Relaxed crystal structures

Pt3Pb7 (Im-3m), relaxed in r2SCAN:
{"group": "Im-3m", "cell": {"a": 10.06}, "sites": [["Pt", "12e", 0.3336, 0, 0], ["Pb", "12d", 0.25, 0, 0.5], ["Pb", "16f", 0.1636, 0.1636, 0.1636]]}

Ir3Pb7 (Im-3m), no spin, relaxed in r2SCAN:
{"group": "Im-3m", "cell": {"a": 9.855}, "sites": [["Ir", "12e", 0.3413, 0, 0], ["Pb", "12d", 0.25, 0, 0.5], ["Pb", "16f", 0.1626, 0.1626, 0.1626]]}

Pt3Cd7 (R3), relaxed in r2SCAN:
{"group": "R3", "cell": {"a": 11.827, "c": 5.403}, "sites": [["Pt", "9b", 0.9475, 0.7491, 0.3333], ["Cd", "3a", 0, 0, 0.4773], ["Cd", "9b", 0.9432, 0.7739, 0.8325], ["Cd", "9b", 0.0425, 0.2361, 0.1806]]}

PtCd4 (Im-3m), no spin, relaxed in r2SCAN:
{"group": "Im-3m", "cell": {"a": 6.226}, "sites": [["Pt", "2a", 0, 0, 0], ["Cd", "8c", 0.25, 0.25, 0.25]]}

Pt3Cd7 (I4/mmm), relaxed in r2SCAN:
{"group": "I4/mmm", "cell": {"a": 6.526, "c": 41.704}, "sites": [["Pt", "2a", 0, 0, 0], ["Pt", "2b", 0, 0, 0.5], ["Pt", "4e", 0, 0, 0.1426], ["Pt", "4e", 0, 0, 0.2151], ["Pt", "4e", 0, 0, 0.2866], ["Pt", "4e", 0, 0, 0.3577], ["Pt", "4e", 0, 0, 0.4294], ["Cd", "16m", 0.2433, 0.2433, 0.0364], ["Cd", "16m", 0.2443, 0.2443, 0.1061], ["Cd", "16m", 0.2488, 0.2488, 0.1782], ["Cd", "8f", 0.25, 0.25, 0.25]]}

Pt3Cd8 (I4/mmm), no spin, relaxed in r2SCAN:
{"group": "I4/mmm", "cell": {"a": 6.381, "c": 12.199}, "sites": [["Pt", "2b", 0, 0, 0.5], ["Pt", "4e", 0, 0, 0.2527], ["Cd", "16m", 0.2425, 0.2425, 0.1218]]}

Pt3Cd7 (Imm2), relaxed in r2SCAN:
{"group": "Imm2", "cell": {"a": 6.428, "b": 6.477, "c": 42.542}, "sites": [["Pt", "2b", 0, 0.5, 0.2143], ["Pt", "2a", 0, 0, 0.0001], ["Pt", "2a", 0, 0, 0.1408], ["Pt", "2a", 0, 0, 0.2155], ["Pt", "2a", 0, 0, 0.2882], ["Pt", "2a", 0, 0, 0.3576], ["Pt", "2a", 0, 0, 0.4294], ["Pt", "2a", 0, 0, 0.5706], ["Pt", "2a", 0, 0, 0.6429], ["Pt", "2a", 0, 0, 0.7139], ["Pt", "2a", 0, 0, 0.7861], ["Pt", "2a", 0, 0, 0.8591], ["Cd", "8e", 0.2488, 0.2486, 0.0357], ["Cd", "8e", 0.2458, 0.2471, 0.1056], ["Cd", "8e", 0.2531, 0.2412, 0.1773], ["Cd", "8e", 0.2551, 0.2436, 0.2516], ["Cd", "8e", 0.2523, 0.253, 0.3229], ["Cd", "8e", 0.2543, 0.2539, 0.3947], ["Cd", "8e", 0.2511, 0.251, 0.4645]]}

Pt3Cd7 (Imm2), relaxed in r2SCAN:
{"group": "Imm2", "cell": {"a": 6.483, "b": 6.268, "c": 43.481}, "sites": [["Pt", "2b", 0, 0.5, 0.1435], ["Pt", "2b", 0, 0.5, 0.5704], ["Pt", "2a", 0, 0, -0.0015], ["Pt", "2a", 0, 0, 0.1462], ["Pt", "2a", 0, 0, 0.2182], ["Pt", "2a", 0, 0, 0.29], ["Pt", "2a", 0, 0, 0.43], ["Pt", "2a", 0, 0, 0.5709], ["Pt", "2a", 0, 0, 0.6469], ["Pt", "2a", 0, 0, 0.7192], ["Pt", "2a", 0, 0, 0.7888], ["Pt", "2a", 0, 0, 0.8596], ["Cd", "8e", 0.2383, 0.2553, 0.0351], ["Cd", "8e", 0.2503, 0.2424, 0.1082], ["Cd", "8e", 0.2541, 0.2467, 0.183], ["Cd", "8e", 0.2476, 0.2488, 0.2541], ["Cd", "8e", 0.2454, 0.2452, 0.3254], ["Cd", "8e", 0.2492, 0.2486, 0.3945], ["Cd", "8e", 0.2475, 0.2503, 0.4648]]}

Pt3Zn7 (Imm2), relaxed in r2SCAN:
{"group": "Imm2", "cell": {"a": 5.937, "b": 6.005, "c": 39.295}, "sites": [["Pt", "2b", 0, 0.5, 0.2143], ["Pt", "2a", 0, 0, 0.0007], ["Pt", "2a", 0, 0, 0.1392], ["Pt", "2a", 0, 0, 0.2155], ["Pt", "2a", 0, 0, 0.2889], ["Pt", "2a", 0, 0, 0.3593], ["Pt", "2a", 0, 0, 0.4322], ["Pt", "2a", 0, 0, 0.5692], ["Pt", "2a", 0, 0, 0.6426], ["Pt", "2a", 0, 0, 0.7143], ["Pt", "2a", 0, 0, 0.7875], ["Pt", "2a", 0, 0, 0.8618], ["Zn", "8e", 0.247, 0.2465, 0.0361], ["Zn", "8e", 0.2462, 0.2478, 0.1047], ["Zn", "8e", 0.2549, 0.2375, 0.1764], ["Zn", "8e", 0.2577, 0.2414, 0.2527], ["Zn", "8e", 0.2523, 0.2539, 0.3246], ["Zn", "8e", 0.254, 0.2537, 0.3967], ["Zn", "8e", 0.2527, 0.2528, 0.4655]]}
